Relaxed surfaces of Sr3Bi2O (Pbam)

Miller indices refer to the conventional cell with roughly a = 12.0 Å, b = 12.3 Å, c = 4.8 Å. A slab's termination, or an adsorbate's site, needn't be the most stable one. Unless it was free, the lattice is the bulk crystal's, which may come from another functional.

A (010) slab (8 Bi, 4 O and 12 Sr atoms), relaxed in r2SCAN+rVV10:
24
Lattice="4.8677 0 0 0 12.0336 0 0 0 27.4502" pbc="T T F"
Sr 0 8.823 7.828
O 2.434 9.321 8.141
Sr 2.434 11.572 8.84
Bi 0 5.756 9.197
Bi 0 1.545 9.942
Sr 2.434 8.056 10.387
Sr 2.434 3.882 10.8
Bi 0 10.594 10.981
Bi 0 6.275 12.192
Sr 2.434 0.45 12.734
O 2.434 2.785 12.911
Sr 0 3.141 13.454
Sr 0 9.157 13.997
O 2.434 8.801 14.539
Sr 2.434 6.467 14.716
Bi 0 0.258 15.258
Bi 0 4.577 16.469
Sr 2.434 9.899 16.65
Sr 2.434 2.039 17.063
Bi 0 7.562 17.508
Bi 0 11.773 18.254
Sr 2.434 5.555 18.61
O 2.434 3.304 19.309
Sr 0 2.806 19.622

A (110) slab (16 Bi, 8 O and 24 Sr atoms), relaxed in r2SCAN+rVV10:
48
Lattice="4.8677 0 0 0 17.3166 0 0 0 32.4894" pbc="T T F"
Sr 0 16.692 7.637
O 2.434 16.375 8.201
Bi 0 2.615 8.478
Bi 0 11.991 8.62
Sr 2.434 14.22 9.153
Sr 2.434 4.904 9.288
Sr 2.434 0.614 10.103
Bi 0 7.339 10.324
Sr 2.434 10.008 10.425
Bi 0 15.48 11.158
O 2.434 4.349 11.537
Sr 0 3.691 11.7
Sr 0 12.234 12.028
O 2.434 11.609 12.198
Bi 0 0.611 12.919
Sr 2.434 6.183 12.984
Bi 0 8.685 12.996
Sr 2.434 15.508 13.784
Sr 2.434 10.897 14.429
Sr 2.434 1.835 15.021
Bi 0 4.57 15.068
Bi 0 13.394 15.261
O 2.434 16.868 15.723
Sr 0 7.79 16.198
Sr 0 16.705 16.292
O 2.434 7.627 16.767
Bi 0 11.101 17.228
Bi 0 2.609 17.421
Sr 2.434 5.344 17.468
Sr 2.434 13.597 18.061
Sr 2.434 8.987 18.705
Sr 2.434 0.996 19.506
Bi 0 15.81 19.493
Bi 0 6.567 19.57
O 2.434 12.886 20.292
Sr 0 12.261 20.461
Sr 0 3.487 20.789
O 2.434 2.829 20.952
Bi 0 9.015 21.331
Sr 2.434 14.486 22.065
Bi 0 17.156 22.166
Sr 2.434 6.564 22.386
Sr 2.434 2.274 23.201
Sr 2.434 10.275 23.336
Bi 0 12.504 23.869
Bi 0 4.564 24.011
O 2.434 8.12 24.289
Sr 0 7.803 24.852

A (120) slab (32 Bi, 16 O and 48 Sr atoms), relaxed in r2SCAN+rVV10 with the first 40 atoms held:
96
Lattice="9.7353 0 0 0 27.0977 0 0 0 26.4596" pbc="T T F"
O 2.434 12.039 11.394
O 7.302 12.039 11.394
Sr 2.434 18.067 11.54
Sr 7.302 18.067 11.54
Sr 2.434 21.99 11.514
Sr 7.302 21.99 11.514
O 2.434 26.056 11.637
O 7.302 26.056 11.637
Bi 0 3.607 11.809
Bi 4.868 3.607 11.809
Sr 0 12.06 12.022
Sr 4.868 12.06 12.022
Sr 0 25.532 11.982
Sr 4.868 25.532 11.982
Bi 0 15.447 12.206
Bi 4.868 15.447 12.206
Sr 2.434 6.046 12.33
Sr 7.302 6.046 12.33
Bi 0 8.638 12.273
Bi 4.868 8.638 12.273
Sr 2.434 1.165 12.483
Sr 7.302 1.165 12.483
Bi 0 19.901 13.23
Bi 4.868 19.901 13.23
Bi 0 22.85 13.896
Bi 4.868 22.85 13.896
Sr 2.434 14.488 14.643
Sr 7.302 14.488 14.643
Sr 2.434 9.608 14.796
Sr 7.302 9.608 14.796
Bi 0 0.206 14.92
Bi 4.868 0.206 14.92
Bi 0 7.015 14.853
Bi 4.868 7.015 14.853
Sr 0 3.593 15.104
Sr 4.868 3.593 15.104
Sr 0 17.219 15.144
Sr 4.868 17.219 15.144
Bi 0 12.047 15.317
Bi 4.868 12.047 15.317
Bi 0 9.343 8.1
Bi 0 12.19 8.083
Bi 4.868 11.612 8.418
Bi 0 23.484 9.274
Bi 4.868 23.492 9.271
Sr 2.432 25.861 9.329
Sr 7.303 25.861 9.329
Sr 2.46 3.666 9.393
Sr 7.276 3.666 9.393
Bi 0 16.415 9.394
Bi 4.868 16.529 9.424
Sr 0 20.06 9.476
Sr 4.868 20.08 9.483
Bi 0 1.403 9.614
Bi 4.868 1.37 9.636
Sr 0 6.541 9.616
Sr 4.868 6.669 9.566
O 2.494 5.963 9.853
O 7.241 5.963 9.853
Sr 2.549 13.899 9.908
Sr 7.186 13.899 9.908
Sr 2.513 10.09 10.168
Sr 7.222 10.09 10.168
O 2.427 20.006 10.2
O 7.309 20.006 10.2
O 2.426 16.635 15.494
O 7.31 16.635 15.494
Sr 2.428 20.67 15.78
Sr 7.307 20.67 15.78
Sr 2.423 24.572 15.768
Sr 7.313 24.572 15.768
O 2.342 3.566 15.937
O 7.394 3.566 15.937
Sr 2.399 5.701 16.839
Sr 7.336 5.701 16.839
Sr 2.489 1.497 17.093
Sr 7.246 1.497 17.093
O 2.423 22.653 17.097
O 7.312 22.653 17.097
O 2.417 9.591 17.299
O 7.318 9.591 17.299
Sr 0 9.104 17.517
Bi 4.868 14.24 17.529
Bi 0 14.172 17.582
Sr 4.868 8.836 17.692
Sr 2.479 11.92 17.725
Sr 7.256 11.92 17.725
Sr 2.43 16.803 17.816
Sr 7.305 16.803 17.816
Sr 0 22.592 17.812
Sr 4.868 22.588 17.789
Bi 4.868 26.206 17.752
Bi 0 26.307 17.783
Bi 0 19.184 17.931
Bi 4.868 19.181 17.925
Bi 4.868 5.565 18.817

A (130) slab (24 Bi, 12 O and 36 Sr atoms), relaxed in r2SCAN+rVV10 with the first 30 atoms held:
72
Lattice="4.8677 0 0 0 38.1879 0 0 0 28.8538" pbc="T T F"
Bi 0 13.378 11.932
Bi 0 32.714 12.016
O 2.434 16.867 12.242
Bi 0 27.668 12.286
Sr 2.434 30.156 12.448
O 2.434 23.044 12.788
Sr 2.434 10.882 12.971
Sr 0 22.575 13.206
Sr 2.434 19.003 13.256
Sr 2.434 25.35 13.306
Sr 2.434 0.657 13.514
Sr 0 3.432 13.614
Sr 2.434 7.004 13.564
Sr 2.434 15.125 13.849
O 2.434 2.963 14.032
Sr 2.434 34.038 14.372
Bi 0 36.527 14.534
O 2.434 9.139 14.578
Bi 0 31.481 14.804
Bi 0 12.629 14.888
Sr 0 9.251 15.196
Bi 0 17.184 15.256
Bi 0 20.199 15.488
Sr 0 28.132 15.548
Bi 0 5.902 15.939
Bi 0 24.754 15.856
Bi 0 0.856 16.21
O 2.434 28.243 16.166
Sr 2.434 3.344 16.372
O 2.434 34.42 16.712
Sr 0 5.278 7.753
Bi 0 1.926 8.044
O 2.434 5.611 8.232
Sr 2.434 37.964 9.038
Sr 2.434 7.544 9.607
Sr 0 30.275 9.668
Sr 2.434 33.663 9.754
Sr 2.434 3.725 9.929
Sr 2.434 27.394 9.888
O 2.434 29.787 9.956
O 2.434 35.911 10.257
Bi 0 25.177 10.401
Sr 2.434 22.521 10.53
Bi 0 20.176 10.79
Bi 0 1.217 11.026
Sr 0 36.043 11.192
Bi 0 5.86 11.302
Bi 0 9.059 11.301
Sr 0 16.864 11.532
Sr 2.434 36.774 16.883
Sr 2.434 22.163 17.075
Sr 2.434 30.32 17.184
Sr 0 33.813 17.177
Sr 2.434 12.059 17.42
Sr 0 14.872 17.579
Sr 2.434 18.312 17.676
Sr 2.434 26.487 17.813
O 2.434 14.304 17.977
Sr 2.434 7.035 18.251
Bi 0 9.604 18.479
Bi 0 4.463 18.609
O 2.434 20.457 18.681
Bi 0 24.104 18.785
Bi 0 31.334 19.343
Sr 0 20.51 19.386
Bi 0 28.478 19.376
Bi 0 17.155 20.061
Bi 0 12.138 20.299
Sr 2.434 14.77 20.26
O 2.434 7.52 20.77
Sr 2.434 9.887 20.811
Sr 0 6.939 20.915
